Relaxed structures from a DFT study of an interstitial O2 molecule in amorphous In-Ga-Zn oxide (In:Ga:Zn = 1:3:2)

They can include metastable forms and reference structures, such as a clean host or a free molecule. Learned potentials proposed many of the starting structures, and made any amorphous part.

A periodic cell (Ga36In12O98Zn24, net moment 2 μB), relaxed in r2SCAN:
170
Lattice="12.8947 0 0 0 12.8947 0 0 0 12.8947" pbc="T T T"
O 11.609 0.176 0.134
O 9.383 10.667 0.112
Ga 10.62 4.456 0.25
O 6.643 10.064 0.193
O 9.647 2.867 0.328
O 11.216 8.386 0.317
O 6.293 6.902 0.492
Zn 3.478 3.21 0.743
O 3.275 7.393 0.662
O 6.995 2.895 0.783
O 6.16 12.659 0.771
O 12.209 3.727 0.95
Ga 0.709 4.927 0.86
In 5.116 8.524 1.018
O 0.886 9.712 1.247
O 4.089 10.347 1.157
Zn 2.278 11.18 1.208
In 6.698 4.983 1.406
Ga 7.605 11.418 1.386
O 8.913 0.014 1.537
Ga 6.125 1.4 1.523
Ga 10.063 9.614 1.541
O 10.282 5.715 1.556
O 0.319 6.591 1.574
O 2.225 4.364 1.691
Ga 11.485 7.097 1.715
Zn 1.816 7.942 1.739
Ga 10.713 12.553 1.689
O 0.869 1.524 1.944
O 4.454 2.027 2.092
Zn 8.853 1.967 2.073
O 11.273 10.878 2.159
O 8.424 9.851 2.391
O 5.09 4.662 2.781
Zn 4.635 11.427 2.822
O 2.887 12.237 2.801
Zn 2.472 1.204 2.941
In 12.169 2.565 2.861
O 10.947 8.368 2.914
O 4.972 7.856 3.047
O 7.162 1.539 3.075
O 7.896 5.383 3.058
O 6.501 11.402 3.071
O 11.217 0.618 3.185
Ga 9.671 5.002 3.21
O 10.023 3.161 3.315
In 12.702 9.82 3.274
Ga 1.913 4.369 3.486
Ga 4.516 6.191 3.639
O 1.471 8.574 3.578
Ga 4.663 3.054 3.657
O 0.109 4.347 3.724
O 2.711 5.948 3.984
Ga 7.689 10.322 4.045
O 2.821 2.888 4.088
O 0.667 11.556 4.132
O 10.797 5.936 4.327
Ga 12.42 0.057 4.487
Ga 7.347 0.439 4.513
O 8.576 11.94 4.526
Zn 4.565 8.9 4.6
O 0.103 1.744 4.719
O 4.033 10.732 4.687
Zn 7.226 5.706 4.856
Ga 1.839 7.369 4.882
Ga 2.398 11.594 4.878
In 10.453 7.886 5.043
O 5.473 2.486 5.143
O 11.636 9.676 5.189
Ga 12.258 5.056 5.298
O 5.356 5.953 5.28
O 8.956 9.444 5.279
Zn 9.525 2.872 5.387
O 2.701 0.404 5.548
O 6.402 9.488 5.457
O 0.418 6.634 5.731
In 10.045 11.174 5.725
O 8.3 4.367 5.774
O 8.336 6.989 5.794
O 3.379 7.893 5.795
O 6.092 12.672 5.796
O 8.154 1.536 5.851
O 11.759 12.261 6.111
In 1.453 2.168 6.191
O 10.89 4.033 6.228
Zn 5.269 10.969 6.248
Zn 6.874 3.2 6.27
In 4.435 1.151 6.43
Ga 7.702 8.547 6.415
Zn 12.831 10.401 6.506
O 1.805 10.578 6.478
O 0.498 4.106 6.612
Ga 4.349 6.595 6.717
Zn 9.482 5.587 6.852
O 10.826 7.115 6.972
O 3.188 2.665 7.116
Zn 1.16 5.763 7.429
In 7.398 0.238 7.505
O 3.109 5.543 7.547
Ga 11.869 3.213 7.636
O 9.261 11.859 7.564
O 0.079 1.664 7.744
Zn 11.344 0.281 7.788
O 6.272 3.922 7.943
O 4.304 10.884 7.908
O 10.419 1.959 8.03
O 5.561 7.102 8.002
Ga 2.658 10.074 8.024
O 8.336 8.89 8.127
O 5.471 1.072 8.185
O 12.358 9.56 8.233
Ga 11.897 7.729 8.315
Ga 3.193 3.935 8.39
Zn 6.778 5.624 8.592
O 6.832 11.361 8.628
O 3.007 8.416 8.698
O 8.722 5.952 8.789
Ga 8.514 10.66 8.758
O 0.436 6.739 8.884
O 7.796 1.617 8.958
O 11.691 4.338 9.076
Ga 6.149 2.511 9.152
Ga 8.981 7.706 9.425
O 12.034 12.35 9.417
O 1.756 3.633 9.497
Ga 4.598 7.729 9.537
Ga 5.303 10.74 9.475
Zn 0.358 1.083 9.597
Ga 9.452 1.902 9.564
O 1.772 10.744 9.597
Ga 12.809 10.7 9.628
O 4.354 3.374 9.757
O 10.763 7.623 9.788
O 2.195 0.644 9.891
Zn 10.082 4.987 9.896
Zn 1.738 7.65 10.012
O 5.572 9.099 10.222
O 9.221 10.402 10.364
O 6.078 5.96 10.469
Zn 2.825 2.318 10.588
In 0.173 4.273 10.622
O 3.421 6.706 10.6
O 9.332 3.381 10.661
Ga 2.604 12.01 10.761
O 9.82 0.698 10.897
O 6.543 3.113 10.947
O 4.412 11.623 10.875
Ga 5.231 4.409 11.031
O 8.274 7.843 11.126
O 6.811 0.512 11.224
O 12.677 2.184 11.246
O 7.342 12.327 11.169
Zn 11.656 7.245 11.446
O 12.173 10.506 11.359
O 0.547 8.033 11.51
In 10.484 11.736 11.452
O 11.267 5.322 11.634
Ga 7.198 6.576 11.818
Zn 8.089 9.657 11.838
Zn 10.901 1.793 12.071
Ga 8.047 3.296 12.057
O 1.411 5.228 12.079
Ga 3.099 6.083 12.29
O 2.64 2.054 12.432
O 1.796 12.056 12.433
O 4.37 4.693 12.608
O 8.053 5.103 12.578
Ga 12.841 9.365 12.61
Zn 5.141 11.319 12.633
In 0.85 1.038 12.829

A periodic cell (Ga36In12O98Zn24, net moment 2 μB), relaxed in HSE06:
170
Lattice="12.8947 0 0 0 12.8947 0 0 0 12.8947" pbc="T T T"
O 11.607 0.164 0.144
O 9.392 10.655 0.121
O 6.642 10.051 0.209
O 9.657 2.874 0.32
Ga 10.634 4.453 0.259
O 11.21 8.392 0.322
O 6.287 6.895 0.5
O 3.273 7.394 0.647
Zn 3.478 3.211 0.738
O 7.015 2.896 0.795
O 6.169 12.656 0.782
Ga 0.71 4.929 0.857
O 12.215 3.73 0.961
In 5.107 8.509 1.028
O 0.873 9.715 1.236
O 4.088 10.332 1.159
Zn 2.278 11.174 1.208
In 6.726 4.989 1.419
Ga 7.597 11.409 1.403
O 8.919 0.001 1.547
Ga 6.141 1.398 1.526
O 10.294 5.713 1.559
O 0.308 6.588 1.562
Ga 10.068 9.618 1.557
O 2.216 4.36 1.687
Ga 11.483 7.104 1.707
Zn 1.799 7.944 1.713
Ga 10.717 12.548 1.698
O 0.867 1.525 1.933
O 4.476 2.036 2.078
Zn 8.858 1.965 2.071
O 11.276 10.878 2.176
O 8.432 9.853 2.401
O 5.113 4.669 2.778
Zn 4.624 11.404 2.83
O 2.883 12.235 2.809
In 12.183 2.56 2.861
O 10.954 8.367 2.915
Zn 2.453 1.198 2.961
O 4.965 7.852 3.048
O 7.171 1.524 3.079
O 7.918 5.395 3.054
O 6.495 11.377 3.07
O 11.232 0.624 3.18
Ga 9.688 5.005 3.212
O 10.036 3.166 3.315
In 12.704 9.82 3.279
Ga 1.916 4.36 3.479
Ga 4.674 3.057 3.639
Ga 4.518 6.186 3.637
O 1.45 8.558 3.564
O 0.117 4.327 3.734
O 2.716 5.937 3.968
Ga 7.691 10.325 4.049
O 2.839 2.891 4.067
O 0.669 11.548 4.141
O 10.8 5.941 4.336
Ga 12.424 0.05 4.479
Ga 7.358 0.448 4.529
O 8.57 11.938 4.535
Zn 4.579 8.89 4.616
O 0.149 1.721 4.699
O 4.025 10.72 4.692
Zn 7.236 5.724 4.848
Ga 1.84 7.355 4.858
Ga 2.402 11.6 4.886
In 10.464 7.894 5.039
O 5.474 2.504 5.135
O 11.631 9.685 5.183
Ga 12.261 5.05 5.298
O 5.359 5.956 5.274
O 8.967 9.447 5.275
Zn 9.523 2.886 5.386
O 6.415 9.494 5.465
O 2.716 0.407 5.553
O 0.428 6.617 5.712
In 10.035 11.177 5.729
O 8.3 4.377 5.761
O 8.338 7.003 5.794
O 3.377 7.867 5.778
O 6.091 12.683 5.795
O 8.156 1.538 5.863
O 11.735 12.271 6.092
In 1.444 2.162 6.203
O 10.892 4.041 6.239
Zn 5.266 10.981 6.244
Zn 6.882 3.204 6.271
In 4.439 1.179 6.414
Ga 7.721 8.561 6.414
Zn 12.825 10.41 6.503
O 1.799 10.598 6.486
O 0.491 4.098 6.615
Ga 4.34 6.574 6.71
Zn 9.482 5.603 6.842
O 10.825 7.142 6.963
O 3.174 2.663 7.112
Zn 1.155 5.771 7.418
In 7.386 0.234 7.506
O 3.102 5.525 7.54
Ga 11.869 3.224 7.647
O 9.232 11.84 7.551
O 0.079 1.675 7.742
Zn 11.363 0.298 7.775
O 4.299 10.889 7.908
O 10.428 1.964 8.048
O 6.314 3.92 7.956
O 5.53 7.081 8.009
Ga 2.65 10.097 8.028
O 8.326 8.891 8.136
O 5.481 1.099 8.154
O 12.35 9.58 8.234
Ga 11.885 7.755 8.311
Ga 3.181 3.924 8.392
Zn 6.777 5.631 8.609
O 6.822 11.37 8.637
O 2.989 8.435 8.683
O 8.732 5.953 8.793
Ga 8.496 10.661 8.764
O 0.426 6.77 8.852
O 7.796 1.586 8.969
Ga 6.167 2.512 9.149
O 11.71 4.331 9.098
Ga 8.976 7.703 9.429
O 12.058 12.36 9.389
O 1.763 3.627 9.515
Ga 4.566 7.748 9.515
Ga 5.292 10.744 9.473
Zn 0.377 1.073 9.592
Ga 9.449 1.883 9.569
Ga 12.804 10.713 9.627
O 1.767 10.751 9.606
O 4.363 3.372 9.743
O 10.756 7.648 9.785
O 2.209 0.637 9.897
Zn 10.085 4.965 9.9
Zn 1.721 7.657 9.999
O 5.554 9.1 10.2
O 9.198 10.424 10.372
O 6.082 5.942 10.482
Zn 2.847 2.305 10.588
In 0.179 4.235 10.642
O 3.409 6.73 10.593
O 9.319 3.365 10.657
Ga 2.605 12.006 10.769
O 9.841 0.681 10.893
O 4.408 11.61 10.884
O 6.541 3.103 10.954
Ga 5.232 4.397 11.026
O 8.258 7.837 11.123
O 6.765 0.513 11.232
O 7.324 12.362 11.182
O 12.686 2.17 11.261
Zn 11.658 7.234 11.432
O 12.164 10.525 11.356
O 0.53 8.051 11.502
In 10.466 11.724 11.475
O 11.27 5.312 11.64
Ga 7.185 6.574 11.824
Zn 8.092 9.648 11.851
Zn 10.902 1.772 12.08
Ga 8.048 3.305 12.059
O 1.397 5.235 12.073
Ga 3.093 6.087 12.271
O 2.634 2.057 12.431
O 1.801 12.068 12.439
O 4.342 4.691 12.577
O 8.042 5.105 12.583
Ga 12.82 9.372 12.604
Zn 5.147 11.309 12.646
In 0.86 1.039 12.831

A periodic cell (Ga36In12O98Zn24, charge -1, net moment 1 μB), relaxed in r2SCAN:
170
Lattice="12.8947 0 0 0 12.8947 0 0 0 12.8947" pbc="T T T"
O 11.756 0.246 0.046
Ga 10.597 4.499 0.219
O 9.625 2.927 0.256
O 11.258 8.403 0.26
O 6.172 6.912 0.457
O 3.041 7.358 0.516
O 6.362 12.787 0.663
O 6.991 2.979 0.811
Zn 3.454 3.197 0.797
Ga 7.98 11.674 0.813
O 12.147 3.706 0.948
Ga 0.66 4.884 0.871
In 4.79 8.345 1.076
O 4.214 10.38 1.075
O 0.984 9.641 1.234
Zn 2.36 11.135 1.164
O 9.126 0.23 1.283
Ga 10.22 9.738 1.336
In 6.629 5.016 1.404
Ga 6.184 1.444 1.546
O 10.222 5.747 1.521
O 0.228 6.547 1.559
Ga 10.865 12.602 1.585
O 2.186 4.375 1.73
Ga 11.42 7.125 1.708
Zn 1.749 7.83 1.825
O 0.886 1.566 1.926
O 11.492 10.926 1.972
O 4.465 1.977 2.076
Zn 8.865 2.034 2.06
O 8.672 10.383 2.111
O 6.383 9.32 2.173
O 5.036 4.605 2.83
O 10.846 8.451 2.837
Zn 4.694 11.395 2.847
O 2.897 12.168 2.79
Zn 2.436 1.108 2.945
In 12.135 2.533 2.855
O 7.851 5.431 3.033
O 4.271 7.713 3.037
O 7.212 1.633 3.091
O 11.261 0.587 3.153
Ga 9.622 5.024 3.176
O 9.995 3.187 3.307
In 12.673 9.803 3.266
O 6.744 8.922 3.384
O 6.448 11.798 3.403
Ga 1.82 4.232 3.517
O 1.284 8.426 3.62
Ga 4.631 2.961 3.666
O 0.016 4.31 3.716
Ga 4.326 6.047 3.729
Ga 7.836 10.591 3.721
O 2.782 2.775 4.073
O 2.571 5.738 4.214
O 0.658 11.503 4.154
O 10.755 5.982 4.268
O 8.754 12.137 4.389
Ga 12.416 0.017 4.5
Ga 7.238 0.387 4.479
Zn 4.525 8.772 4.647
O 0.107 1.7 4.713
O 4.017 10.644 4.665
Zn 7.157 5.747 4.821
Ga 1.731 7.27 4.946
Ga 2.404 11.52 4.887
In 10.294 7.923 4.997
O 5.409 2.377 5.161
O 8.718 9.585 5.184
O 11.514 9.679 5.165
Ga 12.164 5.046 5.281
O 5.303 5.991 5.297
Zn 9.396 2.863 5.357
O 2.673 0.326 5.585
O 8.184 4.383 5.75
O 8.339 7.05 5.683
In 9.981 11.202 5.696
O 0.293 6.583 5.809
O 3.224 7.849 5.849
O 8.05 1.525 5.871
O 6.086 12.603 5.938
O 5.93 9.116 6.01
O 11.751 12.222 6.121
In 1.422 2.099 6.221
O 10.789 4.033 6.191
Zn 6.805 3.147 6.276
Zn 5.248 10.895 6.26
Ga 7.584 8.56 6.351
In 4.401 1.049 6.502
Zn 12.792 10.359 6.466
O 1.778 10.526 6.477
O 0.411 4.022 6.572
Ga 4.279 6.625 6.747
Zn 9.403 5.592 6.799
O 10.728 7.144 6.932
O 3.158 2.599 7.138
Zn 1.114 5.635 7.427
O 3.059 5.479 7.502
O 9.236 11.887 7.53
In 7.351 0.218 7.571
Ga 11.781 3.175 7.585
O 12.892 1.619 7.74
Zn 11.264 0.25 7.787
O 10.328 1.937 7.993
O 6.28 3.806 7.994
O 8.346 8.882 8.044
Ga 2.686 10.048 8.004
O 4.288 10.932 7.963
O 5.483 6.956 8.075
O 12.398 9.475 8.203
O 5.399 1.014 8.275
Ga 11.876 7.655 8.25
Ga 3.2 3.904 8.382
Zn 6.724 5.53 8.619
O 8.657 5.928 8.705
O 2.982 8.373 8.668
Ga 8.547 10.632 8.7
O 6.891 11.367 8.82
O 0.383 6.638 8.873
O 11.621 4.296 9.029
O 7.731 1.484 9.116
Ga 6.108 2.424 9.234
Ga 8.956 7.671 9.317
O 12.034 12.278 9.391
O 1.725 3.627 9.453
Ga 4.55 7.679 9.541
Ga 5.308 10.718 9.517
Zn 0.324 1.092 9.587
Ga 9.397 1.947 9.56
Ga 12.873 10.622 9.575
O 1.816 10.737 9.571
O 10.73 7.492 9.725
O 4.324 3.368 9.78
O 2.148 0.641 9.913
Zn 10.053 5.035 9.856
Zn 1.706 7.589 9.937
O 5.485 9.05 10.243
O 9.524 10.363 10.156
O 6.068 5.895 10.501
O 3.365 6.597 10.531
Zn 2.783 2.326 10.578
O 9.206 3.463 10.582
In 0.125 4.275 10.555
Ga 2.629 12.005 10.751
O 9.875 0.761 10.868
O 4.43 11.657 10.878
O 6.465 3.002 11.039
O 8.265 7.843 11.036
Ga 5.213 4.363 11.078
O 12.677 2.212 11.203
In 10.707 11.824 11.222
O 12.333 10.495 11.335
Zn 11.645 7.255 11.396
O 0.551 7.975 11.452
O 11.248 5.332 11.598
Zn 8.34 9.719 11.575
Ga 7.153 6.635 11.808
Zn 10.916 1.839 12.085
Ga 8.013 3.349 12.054
O 1.337 5.138 12.071
Ga 2.999 5.994 12.208
O 2.652 2.078 12.427
O 1.847 12.053 12.433
O 4.312 4.679 12.63
O 8.006 5.163 12.573
Ga 0.066 9.33 12.579
O 7 10.505 12.595
Zn 5.294 11.398 12.59
In 0.895 1.042 12.805
O 9.658 10.823 12.77

A periodic cell (Ga36In12O98Zn24, charge -1, net moment 1 μB), relaxed in HSE06:
170
Lattice="12.8947 0 0 0 12.8947 0 0 0 12.8947" pbc="T T T"
O 11.773 0.239 0.055
O 9.627 2.937 0.247
Ga 10.596 4.501 0.227
O 11.253 8.411 0.265
O 6.149 6.888 0.453
O 3.047 7.334 0.54
O 6.372 12.794 0.68
O 7.004 2.99 0.824
Zn 3.447 3.195 0.789
Ga 7.999 11.694 0.795
Ga 0.652 4.886 0.867
O 12.141 3.713 0.958
In 4.783 8.321 1.107
O 4.239 10.356 1.087
O 0.976 9.643 1.222
Zn 2.38 11.122 1.164
O 9.149 0.238 1.27
Ga 10.233 9.75 1.342
In 6.653 5.024 1.415
Ga 6.191 1.453 1.547
O 10.223 5.749 1.525
O 0.208 6.541 1.554
Ga 10.88 12.6 1.587
O 2.167 4.363 1.722
Ga 11.409 7.134 1.702
Zn 1.714 7.83 1.799
O 0.879 1.565 1.922
O 11.499 10.928 1.993
O 4.483 1.997 2.067
Zn 8.869 2.032 2.063
O 6.468 9.225 2.127
O 8.689 10.413 2.096
O 5.053 4.621 2.826
O 10.851 8.452 2.839
O 2.897 12.17 2.791
In 12.146 2.53 2.855
Zn 4.685 11.383 2.866
Zn 2.416 1.104 2.962
O 7.864 5.437 3.032
O 11.273 0.594 3.15
O 7.217 1.608 3.092
O 4.303 7.719 3.065
Ga 9.631 5.026 3.18
O 10.001 3.192 3.306
O 6.802 8.892 3.337
In 12.675 9.804 3.276
O 6.446 11.761 3.422
Ga 1.822 4.226 3.508
O 1.269 8.418 3.611
Ga 4.636 2.976 3.651
O 0.02 4.288 3.729
Ga 4.333 6.049 3.734
Ga 7.852 10.583 3.704
O 2.796 2.782 4.053
O 2.574 5.737 4.182
O 0.657 11.497 4.167
O 10.752 5.981 4.28
O 8.756 12.129 4.387
Ga 12.415 0.013 4.496
Ga 7.243 0.368 4.479
O 0.14 1.681 4.702
Zn 4.512 8.773 4.685
O 3.999 10.643 4.681
Zn 7.165 5.764 4.819
Ga 1.728 7.256 4.923
Ga 2.399 11.529 4.909
In 10.301 7.927 4.994
O 5.399 2.415 5.16
O 8.732 9.586 5.173
O 11.51 9.685 5.159
Ga 12.163 5.033 5.283
O 5.301 5.979 5.302
Zn 9.387 2.873 5.355
O 2.676 0.334 5.596
O 8.184 4.393 5.742
O 8.345 7.064 5.682
In 9.974 11.202 5.693
O 0.301 6.558 5.786
O 3.213 7.814 5.846
O 8.046 1.522 5.871
O 6.075 12.622 5.929
O 5.953 9.139 5.999
O 11.73 12.23 6.109
In 1.4 2.088 6.242
O 10.787 4.035 6.204
Zn 6.81 3.152 6.278
Ga 7.598 8.576 6.346
Zn 5.246 10.907 6.264
In 4.401 1.083 6.479
Zn 12.783 10.373 6.465
O 1.77 10.543 6.49
O 0.398 4.01 6.585
Ga 4.266 6.592 6.747
Zn 9.404 5.606 6.792
O 10.734 7.167 6.922
O 3.132 2.593 7.139
Zn 1.101 5.641 7.42
O 3.045 5.457 7.507
O 9.217 11.88 7.511
In 7.339 0.222 7.56
Ga 11.772 3.181 7.603
O 12.879 1.622 7.748
Zn 11.259 0.255 7.784
O 10.325 1.94 8.018
O 6.336 3.797 8.016
O 8.344 8.885 8.047
Ga 2.679 10.07 8.014
O 4.282 10.937 7.967
O 5.452 6.939 8.082
O 5.406 1.042 8.239
Ga 11.862 7.687 8.249
O 12.388 9.502 8.203
Ga 3.178 3.888 8.39
Zn 6.724 5.536 8.633
O 8.668 5.935 8.709
O 2.964 8.393 8.661
Ga 8.534 10.639 8.693
O 0.372 6.676 8.841
O 6.879 11.368 8.795
O 7.723 1.437 9.139
O 11.636 4.292 9.053
Ga 6.123 2.418 9.237
Ga 8.952 7.674 9.32
O 12.031 12.284 9.389
O 1.726 3.62 9.482
Ga 4.523 7.703 9.522
Ga 5.306 10.73 9.515
Zn 0.328 1.08 9.593
Ga 9.38 1.926 9.573
Ga 12.871 10.636 9.575
O 1.81 10.748 9.578
O 10.725 7.533 9.724
O 4.33 3.36 9.766
O 2.15 0.633 9.921
Zn 10.048 5.01 9.859
Zn 1.692 7.592 9.929
O 9.511 10.39 10.148
O 5.473 9.058 10.219
O 6.072 5.872 10.51
O 3.356 6.634 10.54
Zn 2.799 2.31 10.584
O 9.18 3.45 10.575
In 0.122 4.233 10.583
Ga 2.634 12.004 10.761
O 9.89 0.754 10.874
O 4.432 11.656 10.884
O 8.247 7.839 11.033
O 6.457 2.987 11.052
Ga 5.209 4.349 11.072
O 12.681 2.197 11.22
In 10.704 11.82 11.215
O 12.333 10.508 11.331
Zn 11.651 7.241 11.382
O 0.54 7.988 11.451
O 11.241 5.324 11.603
Zn 8.365 9.712 11.577
Ga 7.14 6.63 11.81
Zn 10.915 1.822 12.104
Ga 8.007 3.355 12.058
O 1.318 5.152 12.068
Ga 2.99 5.999 12.201
O 2.64 2.069 12.43
O 1.86 12.056 12.441
O 4.276 4.668 12.594
O 8.001 5.166 12.576
Ga 0.05 9.337 12.573
O 7.037 10.56 12.554
Zn 5.31 11.396 12.599
In 0.901 1.029 12.814
O 9.688 10.821 12.767

A periodic cell (Ga36In12O98Zn24, charge -2), relaxed in r2SCAN:
170
Lattice="12.8947 0 0 0 12.8947 0 0 0 12.8947" pbc="T T T"
O 11.801 0.223 0.03
O 9.711 2.911 0.24
Ga 10.704 4.455 0.23
O 11.246 8.366 0.236
O 6.332 7.017 0.598
O 3.242 7.479 0.573
Zn 3.51 3.259 0.731
O 6.453 12.702 0.721
O 7.098 2.901 0.822
Ga 8.019 11.583 0.786
O 12.266 3.693 0.937
Ga 0.756 4.907 0.859
O 4.186 10.392 1.019
Zn 2.301 11.063 1.115
O 0.911 9.613 1.211
O 9.152 0.15 1.276
In 5.104 8.539 1.288
Ga 10.199 9.663 1.329
In 6.628 4.954 1.44
O 10.299 5.713 1.507
O 0.307 6.572 1.527
Ga 6.223 1.364 1.635
Ga 10.903 12.588 1.556
O 2.264 4.409 1.733
Ga 11.489 7.1 1.692
Zn 1.855 7.873 1.789
O 4.547 2.119 1.888
O 0.97 1.519 1.96
Zn 8.934 2.03 1.979
O 8.563 10.147 2.048
O 11.41 10.891 2.005
O 10.881 8.405 2.818
O 2.638 11.918 2.824
Zn 2.555 0.964 2.926
In 12.221 2.529 2.86
O 5.118 4.538 2.901
Zn 4.534 11.234 2.916
O 7.913 5.433 3.028
O 11.252 0.588 3.122
O 7.378 1.705 3.091
O 4.449 7.633 3.066
O 5.976 9.805 3.077
Ga 9.678 5.006 3.165
O 5.465 0.043 3.342
O 10.084 3.182 3.283
In 12.669 9.789 3.259
Ga 1.906 4.231 3.522
O 1.328 8.444 3.59
Ga 7.63 10.248 3.613
Ga 4.66 2.785 3.67
O 0.093 4.317 3.712
Ga 4.414 5.982 3.775
O 4.343 0.715 4.014
O 2.798 2.756 4.092
O 2.638 5.747 4.224
O 8.217 11.927 4.215
O 10.807 5.963 4.265
O 0.515 11.453 4.317
Ga 12.346 0.037 4.523
Ga 7.112 0.557 4.526
Zn 4.652 8.85 4.565
O 0.017 1.722 4.764
Zn 7.199 5.661 4.82
O 3.939 10.678 4.821
Ga 1.809 7.3 4.923
In 10.302 7.882 4.992
O 8.636 9.452 5.034
Ga 2.309 11.513 4.966
O 11.374 9.709 5.126
O 5.575 2.536 5.227
Zn 9.457 2.831 5.294
Ga 12.23 5.037 5.279
O 5.379 5.979 5.355
In 9.742 11.239 5.481
O 8.287 4.351 5.74
O 8.361 6.987 5.716
O 2.477 0.253 5.84
O 0.359 6.597 5.778
O 3.302 7.889 5.815
O 8.149 1.462 5.878
O 6.088 12.57 5.941
O 5.964 9.13 6.038
O 11.478 12.26 6.037
In 1.407 2.091 6.235
O 10.841 4.008 6.18
In 4.388 1.074 6.323
Zn 5.206 10.888 6.335
Zn 6.905 3.197 6.378
Ga 7.576 8.482 6.364
Zn 12.656 10.386 6.416
O 1.657 10.445 6.516
O 0.442 4.037 6.6
Ga 4.329 6.679 6.747
Zn 9.465 5.553 6.814
O 10.779 7.106 6.921
O 3.187 2.646 7.057
Zn 1.166 5.669 7.401
O 9.115 11.807 7.401
O 3.108 5.531 7.522
In 7.3 0.21 7.576
Ga 11.785 3.175 7.6
Zn 11.201 0.252 7.745
O 12.848 1.601 7.734
O 10.293 1.945 8.03
O 8.369 8.838 8.031
Ga 2.634 10.022 8.002
O 4.227 10.923 8.009
O 6.479 3.826 8.11
O 5.53 6.983 8.095
O 5.392 1.114 8.15
Ga 11.901 7.659 8.244
O 12.345 9.49 8.18
Ga 3.218 3.914 8.329
Ga 8.487 10.604 8.643
Zn 6.773 5.586 8.678
O 8.723 5.918 8.726
O 3.006 8.366 8.682
O 6.838 11.348 8.805
O 0.409 6.641 8.863
O 11.652 4.286 9.052
O 7.687 1.361 9.217
Ga 6.112 2.413 9.251
Ga 8.995 7.66 9.334
O 1.736 3.617 9.393
O 11.987 12.271 9.354
Ga 12.844 10.624 9.545
Ga 5.271 10.712 9.533
Zn 0.302 1.073 9.574
Ga 9.349 1.91 9.582
Ga 4.583 7.687 9.564
O 1.786 10.716 9.59
O 4.34 3.407 9.749
O 10.769 7.548 9.729
O 2.134 0.633 9.895
Zn 10.068 4.973 9.872
Zn 1.739 7.562 9.945
O 9.417 10.397 10.144
O 5.527 9.059 10.252
Zn 2.794 2.324 10.518
O 6.089 5.954 10.543
O 9.172 3.435 10.591
In 0.197 4.29 10.558
O 3.405 6.613 10.555
Ga 2.619 12 10.737
O 9.877 0.743 10.892
O 4.43 11.683 10.891
O 8.299 7.816 11.049
O 6.442 3.005 11.057
Ga 5.227 4.399 11.059
O 12.705 2.218 11.188
In 10.664 11.791 11.204
O 12.285 10.47 11.304
Zn 11.665 7.219 11.382
O 0.564 7.962 11.44
Zn 8.242 9.697 11.54
O 11.293 5.301 11.591
Ga 7.169 6.659 11.884
Zn 10.967 1.817 12.054
Ga 8.007 3.33 12.076
O 1.439 5.194 12.066
Ga 3.103 6.115 12.285
O 2.622 2.175 12.372
O 1.848 12.069 12.418
Ga 0.029 9.306 12.546
O 7.963 5.139 12.6
Zn 5.291 11.406 12.61
O 4.413 4.766 12.651
O 6.923 10.348 12.689
In 0.935 1.067 12.817
O 9.62 10.766 12.758
